Relaxed structures from a DFT study of an adatom of Sn on free-standing monolayer h-BN

They can include metastable forms and reference structures, such as a clean host or a free molecule. Learned potentials proposed many of the starting structures, and made any amorphous part.

A slab (B81N81Sn, charge +2), relaxed in r2SCAN+rVV10:
163
Lattice="22.4948 0 0 -11.2474 19.4811 0 0 0 16" pbc="T T F"
B 10.001 0.004 6.85
N 9.999 1.444 6.842
B 8.755 2.169 6.85
B 11.248 2.168 6.84
N 8.75 3.608 6.84
N 11.248 3.608 6.836
B 7.506 4.332 6.849
B 10 4.33 6.833
B 12.495 4.33 6.847
N 7.5 5.772 6.84
N 9.999 5.772 6.836
B 6.254 6.495 6.847
B 8.751 6.492 6.839
B 11.248 6.491 6.848
N 6.25 7.936 6.847
N 0 18.761 6.849
B 7.51 0.006 6.887
B 12.494 0.004 6.857
B 14.985 0.006 6.905
N 7.501 1.445 6.878
N 12.496 1.444 6.852
N 14.994 1.445 6.903
B 6.263 2.173 6.9
B 13.74 2.169 6.87
B 16.232 2.173 6.93
N 1.252 3.607 6.943
N 3.753 3.609 6.922
N 6.252 3.609 6.876
N 13.745 3.608 6.865
N 16.243 3.609 6.913
B 0 4.34 6.928
B 2.51 4.34 6.917
B 5.01 4.336 6.884
B 14.989 4.333 6.883
B 17.485 4.336 6.922
B 19.985 4.34 6.942
N -2.501 5.771 6.913
N 0 5.769 6.899
N 2.502 5.771 6.886
N 5.001 5.772 6.862
N 12.497 5.772 6.851
N 14.995 5.772 6.878
N 17.494 5.772 6.904
B -1.252 6.498 6.896
B 1.252 6.498 6.881
B 3.755 6.497 6.865
B 13.744 6.492 6.867
B 16.241 6.495 6.889
B 18.74 6.498 6.901
N -3.75 7.936 6.889
N -1.25 7.935 6.878
N 1.25 7.935 6.865
N 3.751 7.936 6.853
N 8.749 7.935 6.852
N 11.248 7.935 6.866
N 13.746 7.935 6.88
N 16.245 7.936 6.889
B 9.998 8.65 6.872
B 12.497 8.65 6.886
B -2.501 8.659 6.879
B 0 8.66 6.865
B 2.501 8.659 6.855
B 5.001 8.657 6.85
B 7.5 8.653 6.856
B 14.995 8.653 6.891
B 17.494 8.657 6.889
N -5 10.1 6.891
N -2.5 10.101 6.872
N 0 10.1 6.858
N 2.501 10.101 6.853
N 5 10.1 6.857
N 7.5 10.099 6.877
N 9.998 10.097 6.905
N 12.497 10.097 6.917
N 14.996 10.099 6.908
B -3.749 10.821 6.881
B -1.25 10.823 6.862
B 1.25 10.823 6.853
B 3.749 10.821 6.856
B 6.248 10.816 6.874
B 8.747 10.809 6.906
B 11.247 10.806 6.934
B 13.748 10.809 6.927
B 16.247 10.816 6.906
N -6.25 12.264 6.92
N -3.751 12.266 6.883
N -1.25 12.266 6.86
N 1.251 12.266 6.854
N 3.751 12.266 6.862
N 6.25 12.264 6.895
N 8.749 12.262 6.944
B -4.996 12.982 6.902
B -2.498 12.986 6.869
B 0 12.987 6.855
B 2.498 12.986 6.858
B 4.996 12.983 6.882
B 7.494 12.972 6.93
B 15.001 12.972 6.948
N -5.001 14.431 6.907
N -2.501 14.432 6.87
N 0 14.431 6.855
N 2.501 14.432 6.863
N 5.001 14.432 6.895
B -6.239 15.146 6.936
B 6.239 15.146 6.927
B -3.744 15.151 6.888
B -1.248 15.153 6.86
B 1.248 15.153 6.857
B 3.744 15.152 6.882
N -3.749 16.597 6.893
N -1.25 16.596 6.858
N 1.25 16.596 6.859
N 3.749 16.597 6.895
B -4.984 17.32 6.923
B -2.493 17.319 6.871
B 0 17.319 6.853
B 2.493 17.319 6.875
B 4.984 17.32 6.929
N -4.996 18.762 6.926
N -2.498 18.761 6.866
N 2.498 18.761 6.877
N 4.996 18.762 6.941
B 5.023 0.011 6.97
B 17.472 0.011 6.988
B 0 0.052 7.031
N 0 1.449 6.991
N 2.504 1.445 7.034
N 5.004 1.445 6.954
N 17.491 1.445 6.98
B 1.266 2.189 6.985
B 3.771 2.18 6.967
B 18.724 2.18 6.993
B 21.229 2.189 6.996
N -1.252 3.607 6.956
N 18.742 3.609 6.953
N 11.247 12.26 6.984
N 13.746 12.262 6.959
B 9.995 12.96 6.991
B 12.5 12.96 6.999
N -7.499 14.428 6.964
N 7.5 14.428 6.952
B 8.735 15.125 6.996
B 13.76 15.125 7.002
N -8.742 16.591 6.996
N -6.247 16.597 6.95
N 6.247 16.597 6.951
N 8.743 16.592 6.997
B -9.952 17.29 7.034
B -7.469 17.318 6.99
B 7.469 17.318 6.995
B 9.953 17.29 7.036
N -7.494 18.762 7.037
B 2.548 0.028 7.096
B 19.947 0.028 7.109
N 19.992 1.445 7.053
N 9.998 14.426 7.053
N 12.497 14.426 7.058
B 11.247 15.096 7.113
N 7.495 18.762 7.051
N 11.248 16.602 7.21
N -10.003 18.757 7.202
N 10.004 18.756 7.208
Sn 11.251 18.042 9.167

A slab (B81N81Sn, charge +2), relaxed in r2SCAN+rVV10:
163
Lattice="22.4948 0 0 -11.2474 19.4811 0 0 0 16" pbc="T T F"
B 0.001 0 6.856
B 7.51 0.005 7.018
B 10.001 0.003 7.003
B 12.494 0.003 7.003
B 14.985 0.005 7.02
N 7.502 1.446 7.018
N 9.999 1.445 7.003
N 12.496 1.445 7.004
N 14.993 1.446 7.021
B 6.267 2.174 7.031
B 8.757 2.17 7.007
B 11.248 2.168 7.001
B 13.739 2.17 7.009
B 16.228 2.174 7.035
N 6.254 3.611 7.024
N 8.751 3.61 7.005
N 11.248 3.609 7
N 13.744 3.61 7.007
N 16.241 3.611 7.029
B 5.016 4.341 7.03
B 7.509 4.335 7.009
B 10.001 4.333 6.999
B 12.494 4.333 7
B 14.986 4.335 7.013
B 17.479 4.341 7.035
N -2.502 5.772 7.033
N 0 5.768 7.037
N 2.503 5.772 7.03
N 5.003 5.774 7.016
N 7.501 5.774 7.003
N 9.999 5.773 6.997
N 12.496 5.773 6.998
N 14.994 5.774 7.007
N 17.492 5.774 7.02
B -1.254 6.502 7.025
B 1.255 6.502 7.024
B 3.759 6.502 7.015
B 6.257 6.499 7.004
B 8.753 6.495 6.997
B 11.248 6.494 6.995
B 13.742 6.495 7
B 16.238 6.499 7.009
B 18.736 6.501 7.019
N -3.751 7.937 7.008
N -1.25 7.934 7.011
N 1.251 7.934 7.01
N 3.751 7.937 7.005
N 6.251 7.937 6.999
N 8.749 7.936 6.996
N 11.248 7.936 6.996
N 13.746 7.936 6.999
N 16.244 7.937 7.003
B -2.503 8.661 7.005
B 0 8.661 7.005
B 2.503 8.661 7.002
B 5.004 8.66 6.998
B 7.502 8.657 6.996
B 9.999 8.654 6.996
B 12.496 8.654 6.998
B 14.993 8.657 7
B 17.492 8.66 7.002
N -5 10.101 7
N -2.5 10.1 6.999
N 0 10.099 6.998
N 2.501 10.1 6.997
N 5 10.101 6.997
N 7.499 10.1 6.999
N 9.998 10.098 7.002
N 12.497 10.098 7.003
N 14.996 10.1 7.002
B -3.75 10.822 6.998
B -1.25 10.824 6.996
B 1.251 10.824 6.995
B 3.751 10.822 6.995
B 6.25 10.818 6.998
B 8.748 10.813 7.003
B 11.248 10.811 7.007
B 13.747 10.813 7.006
B 16.246 10.818 7.001
N -6.25 12.264 7.007
N -3.75 12.266 6.999
N -1.25 12.266 6.995
N 1.251 12.266 6.994
N 3.751 12.266 6.997
N 6.25 12.265 7.004
N 8.748 12.262 7.014
N 11.248 12.26 7.022
N 13.747 12.262 7.017
B -4.998 12.983 7.004
B -2.499 12.987 6.997
B 0 12.988 6.993
B 2.499 12.987 6.995
B 4.998 12.983 7.002
B 7.497 12.975 7.014
B 9.997 12.967 7.028
B 12.499 12.967 7.029
B 14.999 12.975 7.017
N -7.5 14.428 7.03
N -5.001 14.431 7.011
N -2.501 14.432 7
N 0 14.431 6.995
N 2.501 14.432 6.998
N 5.002 14.431 7.009
N 7.5 14.428 7.028
B -6.244 15.144 7.025
B 6.245 15.144 7.023
B 8.743 15.128 7.049
B 13.752 15.128 7.05
B -3.746 15.151 7.006
B -1.249 15.152 6.997
B 1.249 15.152 6.996
B 3.747 15.151 7.005
N -6.252 16.597 7.036
N -3.751 16.597 7.012
N -1.25 16.597 7
N 1.251 16.597 7
N 3.752 16.597 7.011
N 6.253 16.597 7.035
B -4.989 17.317 7.025
B -2.495 17.318 7.005
B 0 17.318 6.999
B 2.496 17.318 7.005
B 4.99 17.317 7.025
N -4.997 18.762 7.032
N -2.498 18.762 7.008
N 0 18.761 7.001
N 2.499 18.762 7.009
N 4.998 18.762 7.033
B 2.548 0.018 7.089
B 5.023 0.008 7.052
B 17.473 0.008 7.054
B 19.947 0.018 7.09
N 0 1.429 7.13
N 2.508 1.448 7.111
N 5.005 1.447 7.056
N 17.49 1.447 7.06
N 19.987 1.448 7.114
B 1.289 2.198 7.091
B 3.782 2.183 7.074
B 18.713 2.184 7.078
B 21.206 2.198 7.092
N -1.252 3.607 7.075
N 1.253 3.607 7.074
N 3.755 3.612 7.056
N 18.74 3.612 7.06
B 0 4.346 7.059
B 2.518 4.346 7.051
B 19.977 4.346 7.054
N 9.998 14.423 7.053
N 12.498 14.423 7.053
B 11.248 15.115 7.071
N -8.75 16.593 7.071
N 8.751 16.593 7.07
N 11.248 16.586 7.107
B -7.484 17.309 7.057
B 7.484 17.308 7.056
B 9.989 17.266 7.087
B 12.506 17.266 7.087
N -10.01 18.767 7.127
N -7.498 18.763 7.073
N 7.498 18.763 7.073
N 10.01 18.767 7.128
Sn 11.241 19.477 9.144

A slab (B81N81Sn, net moment 2 μB), relaxed in r2SCAN+rVV10:
163
Lattice="22.4948 0 0 -11.2474 19.4811 0 0 0 16" pbc="T T F"
B 5.002 0.001 6.598
B 7.499 0 6.575
B 9.998 0 6.567
B 12.497 0 6.565
B 14.996 0 6.569
B 17.495 0 6.578
B 19.992 0.001 6.601
N -0.001 1.444 6.624
N 2.5 1.445 6.623
N 5 1.443 6.594
N 7.499 1.443 6.575
N 9.998 1.443 6.566
N 12.497 1.443 6.565
N 14.997 1.443 6.568
N 17.496 1.443 6.577
N 19.995 1.443 6.597
B -1.252 2.167 6.601
B 1.25 2.167 6.62
B 3.752 2.167 6.599
B 6.25 2.165 6.582
B 8.749 2.165 6.569
B 11.248 2.165 6.565
B 13.747 2.165 6.566
B 16.246 2.165 6.571
B 18.745 2.165 6.584
N -1.25 3.608 6.585
N 1.25 3.607 6.595
N 3.75 3.608 6.584
N 6.249 3.608 6.576
N 8.748 3.608 6.568
N 11.248 3.608 6.564
N 13.747 3.608 6.565
N 16.246 3.608 6.569
N 18.745 3.608 6.577
B -2.5 4.33 6.578
B 0 4.329 6.587
B 2.5 4.329 6.586
B 5 4.33 6.577
B 7.499 4.329 6.57
B 9.998 4.329 6.566
B 12.497 4.329 6.564
B 14.996 4.329 6.566
B 17.496 4.329 6.571
N -2.5 5.772 6.572
N 0 5.772 6.577
N 2.5 5.772 6.576
N 4.999 5.772 6.571
N 7.499 5.772 6.567
N 9.998 5.772 6.564
N 12.497 5.772 6.564
N 14.997 5.772 6.565
N 17.496 5.772 6.568
B -3.749 6.494 6.568
B -1.25 6.494 6.572
B 1.25 6.494 6.574
B 3.749 6.494 6.572
B 6.249 6.494 6.568
B 8.748 6.494 6.565
B 11.248 6.494 6.564
B 13.747 6.494 6.564
B 16.246 6.494 6.566
N -3.749 7.937 6.566
N -1.25 7.937 6.568
N 1.25 7.936 6.569
N 3.749 7.937 6.568
N 6.249 7.937 6.566
N 8.748 7.937 6.565
N 11.248 7.937 6.564
N 13.747 7.937 6.564
N 16.246 7.937 6.564
B -4.999 8.658 6.565
B -2.499 8.658 6.566
B 0 8.658 6.567
B 2.5 8.658 6.567
B 4.999 8.658 6.566
B 7.498 8.658 6.566
B 9.998 8.658 6.565
B 12.497 8.658 6.565
B 14.997 8.658 6.565
N -4.999 10.101 6.565
N -2.499 10.101 6.564
N 0 10.101 6.565
N 2.5 10.101 6.565
N 4.999 10.101 6.565
N 7.498 10.101 6.566
N 9.998 10.101 6.567
N 12.497 10.101 6.567
N 14.997 10.101 6.566
B -6.248 10.822 6.567
B -3.749 10.823 6.565
B -1.25 10.823 6.564
B 1.25 10.823 6.564
B 3.749 10.823 6.565
B 6.249 10.823 6.566
B 8.748 10.822 6.568
B 11.248 10.822 6.57
B 13.747 10.822 6.569
N -6.248 12.265 6.569
N -3.749 12.266 6.566
N -1.25 12.266 6.564
N 1.25 12.266 6.564
N 3.749 12.266 6.565
N 6.249 12.266 6.568
N 8.748 12.265 6.571
N 11.248 12.265 6.575
N 13.747 12.265 6.574
B -7.498 12.986 6.574
B -4.999 12.987 6.569
B -2.499 12.987 6.565
B 0 12.987 6.564
B 2.5 12.987 6.564
B 4.999 12.987 6.567
B 7.498 12.987 6.571
B 9.998 12.986 6.576
B 12.497 12.986 6.581
N -7.498 14.43 6.581
N -4.999 14.43 6.573
N -2.499 14.43 6.566
N 0 14.43 6.564
N 2.5 14.43 6.565
N 4.999 14.43 6.569
N 7.499 14.43 6.576
N 9.998 14.43 6.583
N 12.497 14.43 6.594
B -8.747 15.148 6.597
B 11.247 15.148 6.598
B -6.248 15.151 6.582
B -3.749 15.152 6.571
B -1.25 15.152 6.565
B 1.25 15.152 6.564
B 3.749 15.152 6.567
B 6.249 15.152 6.574
B 8.748 15.151 6.585
N -8.747 16.593 6.62
N -6.249 16.595 6.591
N -3.749 16.595 6.573
N -1.25 16.595 6.566
N 1.25 16.595 6.564
N 3.749 16.595 6.568
N 6.249 16.595 6.576
N 8.748 16.595 6.594
N 11.247 16.593 6.622
B -7.496 17.315 6.617
B -4.998 17.317 6.583
B -2.499 17.317 6.569
B 0 17.316 6.565
B 2.5 17.316 6.566
B 4.999 17.317 6.572
B 7.498 17.317 6.586
B 9.996 17.315 6.619
N -7.496 18.759 6.62
N -4.998 18.76 6.581
N -2.499 18.76 6.569
N 0 18.759 6.565
N 2.499 18.759 6.566
N 4.999 18.76 6.572
N 7.498 18.76 6.585
N 9.996 18.759 6.623
B 2.515 0.009 6.691
B 22.48 0.009 6.692
B 12.497 17.299 6.69
N -9.997 18.759 6.799
Sn -9.995 18.757 9.436

A slab (B81N81Sn, charge +1, net moment 1 μB), relaxed in r2SCAN+rVV10:
163
Lattice="22.4948 0 0 -11.2474 19.4811 0 0 0 16" pbc="T T F"
B 7.502 0.002 6.74
B 9.998 0.001 6.731
B 12.495 0.002 6.733
B 14.991 0.002 6.749
N 9.997 1.444 6.737
N 12.496 1.444 6.727
N 14.995 1.444 6.73
N 17.493 1.445 6.748
B 11.246 2.167 6.731
B 13.742 2.167 6.722
B 16.236 2.169 6.727
N 11.247 3.609 6.734
N 13.745 3.609 6.716
N 16.244 3.609 6.714
N 18.743 3.609 6.744
B 9.998 4.331 6.75
B 12.494 4.331 6.725
B 14.991 4.333 6.712
B 17.487 4.335 6.723
N 12.496 5.773 6.729
N 14.995 5.773 6.713
N 17.494 5.773 6.723
B 11.247 6.494 6.746
B 13.744 6.495 6.722
B 16.242 6.497 6.716
B 18.741 6.498 6.74
N -3.75 7.936 6.736
N 13.746 7.937 6.728
N 16.245 7.937 6.718
B -5.001 8.66 6.723
B -2.501 8.66 6.75
B 12.496 8.657 6.745
B 14.995 8.659 6.723
N -4.999 10.101 6.722
N -2.499 10.1 6.74
N 14.996 10.101 6.728
B -6.249 10.822 6.722
B -3.749 10.823 6.726
B -1.249 10.823 6.749
B 13.746 10.82 6.743
N -6.249 12.266 6.721
N -3.749 12.266 6.721
N -1.249 12.265 6.74
N 13.746 12.266 6.749
B -7.498 12.984 6.732
B -4.998 12.986 6.716
B -2.499 12.987 6.725
B 0.001 12.987 6.749
N -7.499 14.43 6.73
N -5 14.431 6.712
N -2.5 14.431 6.72
N 0.001 14.431 6.742
B -6.247 15.15 6.715
B -3.748 15.152 6.713
B -1.249 15.152 6.728
N -8.749 16.594 6.739
N -6.25 16.596 6.712
N -3.75 16.596 6.715
N -1.249 16.596 6.726
N 1.251 16.596 6.748
B -7.493 17.314 6.723
B -4.996 17.317 6.718
B -2.498 17.317 6.722
B 0 17.317 6.734
N -9.993 18.757 6.737
N -7.498 18.761 6.743
N -4.999 18.761 6.736
N -2.499 18.761 6.729
N 0 18.76 6.731
N 2.5 18.761 6.745
B 2.515 0.001 6.777
B 5.007 0.002 6.757
B 17.484 0.005 6.789
N 4.999 1.444 6.793
N 7.499 1.444 6.757
N 19.99 1.446 6.796
B 3.762 2.17 6.844
B 6.255 2.168 6.784
B 8.75 2.167 6.751
B 18.728 2.175 6.752
N 6.25 3.608 6.803
N 8.748 3.609 6.762
B 5.006 4.333 6.833
B 7.502 4.331 6.785
B 19.986 4.338 6.784
N -2.5 5.771 6.772
N 0 5.769 6.849
N 5 5.772 6.83
N 7.499 5.773 6.791
N 9.998 5.773 6.757
B -1.251 6.497 6.8
B 1.253 6.497 6.844
B 3.754 6.497 6.837
B 6.252 6.495 6.809
B 8.749 6.495 6.777
N -1.25 7.934 6.779
N 1.25 7.935 6.816
N 3.75 7.936 6.821
N 6.249 7.937 6.807
N 8.748 7.937 6.784
N 11.247 7.937 6.755
B 0.001 8.659 6.789
B 2.501 8.659 6.811
B 5.001 8.659 6.811
B 7.5 8.658 6.798
B 9.998 8.657 6.775
N 0.001 10.1 6.771
N 2.5 10.1 6.795
N 5 10.101 6.807
N 7.499 10.101 6.806
N 9.998 10.101 6.788
N 12.497 10.101 6.755
B 1.251 10.823 6.778
B 3.75 10.823 6.8
B 6.25 10.821 6.812
B 8.749 10.819 6.807
B 11.247 10.819 6.78
N 1.251 12.266 6.768
N 3.751 12.266 6.797
N 6.25 12.266 6.822
N 8.749 12.265 6.828
N 11.247 12.265 6.797
B 2.5 12.987 6.78
B 4.999 12.986 6.813
B 7.498 12.982 6.837
B 9.998 12.98 6.83
B 12.498 12.981 6.777
N 2.501 14.431 6.775
N 5.001 14.432 6.82
N 12.496 14.43 6.786
B -8.746 15.145 6.751
B 6.247 15.148 6.847
B 11.249 15.139 6.838
B 1.25 15.152 6.755
B 3.749 15.151 6.794
N 3.752 16.597 6.786
B -9.99 17.303 6.773
B 2.498 17.317 6.758
B 4.995 17.317 6.806
N 4.999 18.761 6.78
B 19.967 0.011 6.887
N 2.499 1.442 6.873
B 21.221 2.184 6.886
N -1.251 3.606 6.855
N 1.25 3.605 6.935
N 3.751 3.608 6.867
B 0.002 4.337 6.886
B 2.509 4.336 6.888
N 2.501 5.771 6.861
N 7.5 14.431 6.861
N 9.999 14.43 6.863
B 8.747 15.14 6.886
N 6.252 16.597 6.853
N 8.751 16.596 6.934
N 11.248 16.596 6.867
B 7.492 17.312 6.888
N 7.499 18.762 6.858
B -11.216 19.463 6.86
B 1.276 2.179 6.957
B 9.999 17.287 6.954
N -0.006 1.434 7.051
N 10.003 18.77 7.051
Sn 21.785 0.411 9.288

A slab (B81N81Sn, charge +1, net moment 3 μB), relaxed in r2SCAN+rVV10:
163
Lattice="22.4948 0 0 -11.2474 19.4811 0 0 0 16" pbc="T T F"
N 2.497 1.436 6.606
N 4.996 1.437 6.59
N 7.495 1.437 6.594
N 9.994 1.437 6.596
N 12.493 1.437 6.59
N 14.992 1.437 6.581
N 17.491 1.437 6.574
N 19.989 1.436 6.596
B 3.748 2.16 6.597
B 6.246 2.158 6.594
B 8.743 2.158 6.597
B 11.243 2.159 6.595
B 13.743 2.158 6.587
B 16.241 2.158 6.579
B 18.739 2.16 6.584
N -1.255 3.603 6.605
N 1.246 3.603 6.61
N 3.746 3.602 6.6
N 6.245 3.601 6.597
N 8.744 3.601 6.598
N 11.243 3.601 6.596
N 13.742 3.601 6.59
N 16.242 3.601 6.584
N 18.741 3.602 6.588
B -0.004 4.326 6.608
B 2.498 4.324 6.6
B 4.995 4.323 6.599
B 7.494 4.324 6.599
B 9.994 4.322 6.599
B 12.492 4.322 6.595
B 14.992 4.324 6.589
B 17.492 4.323 6.587
B 19.988 4.324 6.592
N -2.504 5.767 6.588
N -0.004 5.766 6.596
N 2.496 5.767 6.594
N 4.995 5.766 6.598
N 7.494 5.766 6.6
N 9.994 5.766 6.6
N 12.493 5.766 6.597
N 14.992 5.766 6.592
N 17.491 5.766 6.589
B -1.253 6.487 6.594
B 1.245 6.487 6.597
B 3.746 6.489 6.596
B 6.245 6.487 6.599
B 8.743 6.487 6.6
B 11.243 6.488 6.598
B 13.743 6.487 6.595
B 16.241 6.487 6.592
B 18.741 6.489 6.59
N -3.753 7.931 6.594
N -1.254 7.931 6.595
N 1.246 7.931 6.597
N 3.745 7.931 6.597
N 6.245 7.931 6.597
N 8.744 7.93 6.598
N 11.243 7.93 6.597
N 13.743 7.93 6.595
N 16.242 7.931 6.594
B -2.504 8.652 6.596
B -0.004 8.653 6.598
B 2.496 8.652 6.597
B 4.994 8.652 6.596
B 7.494 8.653 6.596
B 9.994 8.652 6.596
B 12.492 8.652 6.595
B 14.992 8.653 6.595
B 17.492 8.652 6.595
N -5.003 10.095 6.596
N -2.504 10.095 6.598
N -0.004 10.095 6.599
N 2.495 10.095 6.597
N 4.995 10.095 6.594
N 7.494 10.095 6.592
N 9.994 10.095 6.591
N 12.493 10.095 6.592
N 14.992 10.095 6.593
B -3.753 10.817 6.597
B -1.253 10.816 6.599
B 1.245 10.816 6.598
B 3.745 10.817 6.594
B 6.245 10.816 6.59
B 8.743 10.816 6.588
B 11.243 10.817 6.588
B 13.743 10.816 6.591
B 16.241 10.816 6.594
N -6.253 12.259 6.592
N -3.753 12.26 6.597
N -1.254 12.26 6.6
N 1.246 12.26 6.597
N 3.745 12.26 6.591
N 6.244 12.259 6.585
N 8.744 12.259 6.581
N 11.243 12.259 6.583
N 13.743 12.259 6.586
B -5.002 12.981 6.594
B -2.504 12.981 6.598
B -0.004 12.982 6.598
B 2.496 12.981 6.593
B 4.994 12.981 6.586
B 7.494 12.982 6.58
B 9.994 12.98 6.579
B 12.492 12.98 6.582
B 14.993 12.982 6.587
N -7.502 14.424 6.583
N -5.003 14.424 6.592
N -2.504 14.424 6.597
N -0.004 14.424 6.597
N 2.495 14.424 6.59
N 4.995 14.424 6.58
N 7.494 14.424 6.573
N 9.993 14.424 6.573
N 12.493 14.424 6.577
B -6.253 15.145 6.587
B -3.753 15.147 6.594
B -1.253 15.145 6.597
B 1.245 15.145 6.593
B 3.745 15.147 6.584
B 6.245 15.145 6.574
B 8.743 15.144 6.57
B 11.243 15.146 6.576
B 13.744 15.144 6.579
N -8.752 16.588 6.577
N -6.253 16.589 6.586
N -3.753 16.589 6.593
N -1.254 16.589 6.596
N 1.246 16.589 6.591
N 3.745 16.589 6.581
N 6.244 16.589 6.571
N 8.743 16.588 6.567
N 11.243 16.588 6.577
B -7.502 17.311 6.584
B -5.002 17.31 6.59
B -2.504 17.31 6.595
B -0.004 17.311 6.593
B 2.496 17.31 6.585
B 4.994 17.31 6.575
B 7.494 17.311 6.57
B 9.994 17.307 6.577
B 12.493 17.307 6.582
N -10.001 18.751 6.598
N -7.502 18.753 6.587
N -5.003 18.753 6.59
N -2.503 18.753 6.594
N -0.004 18.753 6.593
N 2.495 18.753 6.584
N 4.995 18.753 6.574
N 7.494 18.753 6.573
N 9.992 18.751 6.592
B -8.75 19.473 6.602
B -6.253 19.474 6.59
B -3.753 19.476 6.593
B -1.253 19.474 6.595
B 1.245 19.474 6.589
B 3.745 19.476 6.579
B 6.245 19.475 6.574
B 8.741 19.473 6.591
B 1.258 2.166 6.669
B 21.228 2.166 6.664
B 11.243 19.46 6.66
N -0.004 1.436 6.755
Sn -0.009 1.43 9.433

A slab (B81N81Sn, charge +2), relaxed in HSE06:
163
Lattice="22.4557 0 0 -11.2278 19.4472 0 0 0 16" pbc="T T F"
B 9.984 0.004 6.848
N 9.981 1.442 6.849
B 11.228 2.164 6.845
N 11.228 3.602 6.842
B 9.983 4.323 6.842
B 12.473 4.323 6.844
N 7.487 5.762 6.847
N 9.981 5.762 6.841
N 12.475 5.762 6.842
B 6.243 6.484 6.846
B 8.736 6.481 6.843
B 11.228 6.48 6.843
B 13.72 6.481 6.845
N -3.744 7.922 6.844
N -1.248 7.921 6.835
N 1.248 7.921 6.829
N 3.744 7.922 6.832
N 6.239 7.922 6.839
N 8.734 7.922 6.849
N 16.217 7.922 6.846
B -2.497 8.644 6.834
B 0 8.644 6.823
B 2.497 8.644 6.823
B 4.992 8.642 6.832
B 7.487 8.639 6.848
B 17.464 8.642 6.844
N -4.992 10.083 6.846
N -2.496 10.083 6.827
N 0 10.083 6.813
N 2.496 10.083 6.814
N 4.992 10.083 6.832
B -3.743 10.802 6.836
B -1.248 10.804 6.817
B 1.248 10.804 6.81
B 3.743 10.802 6.822
N -3.745 12.245 6.839
N -1.248 12.245 6.815
N 1.249 12.245 6.809
N 3.745 12.245 6.827
B -2.494 12.964 6.826
B 0 12.965 6.811
B 2.494 12.964 6.819
N -2.497 14.407 6.832
N 0 14.407 6.816
N 2.497 14.407 6.829
B -1.246 15.127 6.826
B 1.246 15.127 6.825
N -1.248 16.568 6.835
N 1.248 16.568 6.835
B 0 17.289 6.835
N 0 18.729 6.842
B 7.497 0.006 6.889
B 12.472 0.004 6.851
B 14.959 0.006 6.894
N 7.488 1.443 6.886
N 12.475 1.442 6.851
N 14.968 1.443 6.892
B 6.252 2.169 6.909
B 8.739 2.165 6.859
B 13.717 2.165 6.864
B 16.204 2.169 6.915
N -1.25 3.6 6.938
N 1.25 3.6 6.936
N 3.746 3.602 6.924
N 6.241 3.603 6.885
N 8.734 3.602 6.85
N 13.721 3.602 6.856
N 16.215 3.603 6.89
N 18.71 3.602 6.929
B 0 4.332 6.908
B 2.505 4.332 6.909
B 5.001 4.329 6.887
B 7.492 4.325 6.858
B 14.964 4.325 6.863
B 17.455 4.329 6.892
B 19.951 4.332 6.913
N -2.497 5.761 6.874
N 0 5.759 6.869
N 2.497 5.761 6.869
N 4.993 5.762 6.859
N 14.969 5.762 6.85
N 17.463 5.762 6.865
B -1.25 6.487 6.857
B 1.25 6.487 6.853
B 3.748 6.486 6.851
B 16.213 6.484 6.851
B 18.708 6.486 6.859
N 11.228 7.921 6.855
N 13.722 7.922 6.85
B 9.981 8.636 6.862
B 12.475 8.636 6.863
B 14.969 8.639 6.852
N 7.487 10.082 6.862
N 9.981 10.081 6.89
N 12.475 10.081 6.891
N 14.969 10.082 6.867
B 6.237 10.798 6.853
B 8.732 10.791 6.891
B 11.228 10.788 6.914
B 13.724 10.791 6.894
B 16.219 10.798 6.862
N -6.24 12.244 6.878
N 6.24 12.244 6.871
N 8.734 12.241 6.929
N 13.722 12.241 6.931
B -4.988 12.961 6.861
B 4.988 12.961 6.853
B 7.481 12.951 6.912
B 14.975 12.951 6.916
N -7.487 14.404 6.94
N -4.993 14.407 6.872
N 4.993 14.407 6.869
N 7.488 14.404 6.938
B -6.229 15.121 6.911
B -3.738 15.126 6.856
B 3.738 15.126 6.854
B 6.229 15.121 6.91
N -6.237 16.569 6.938
N -3.743 16.569 6.872
N 3.743 16.569 6.873
N 6.238 16.569 6.939
B -4.976 17.29 6.911
B -2.489 17.289 6.854
B 2.489 17.289 6.856
B 4.976 17.29 6.914
N -4.988 18.73 6.926
N -2.494 18.729 6.862
N 2.494 18.729 6.865
N 4.988 18.73 6.931
B 5.014 0.011 6.976
B 17.442 0.011 6.982
B 0 0.05 7.047
N 0 1.445 6.997
N 2.499 1.442 7.047
N 4.995 1.443 6.964
N 17.461 1.443 6.97
B 1.264 2.184 6.988
B 3.764 2.176 6.976
B 18.692 2.176 6.981
B 21.192 2.184 6.991
N 11.228 12.24 6.97
B 9.978 12.939 6.981
B 12.478 12.939 6.981
B 8.721 15.1 6.992
B 13.735 15.1 6.992
N -8.729 16.564 6.998
N 8.729 16.564 7
B -9.937 17.261 7.048
B -7.457 17.289 6.99
B 7.457 17.289 6.992
B 9.937 17.261 7.05
N -7.482 18.73 7.047
B 2.543 0.027 7.112
B 19.913 0.027 7.116
N 19.957 1.442 7.051
N 9.981 14.401 7.052
N 12.475 14.401 7.052
B 11.228 15.071 7.116
N 7.482 18.729 7.052
N 11.228 16.574 7.229
N -9.986 18.723 7.226
N 9.987 18.723 7.229
Sn 11.23 18.008 9.191
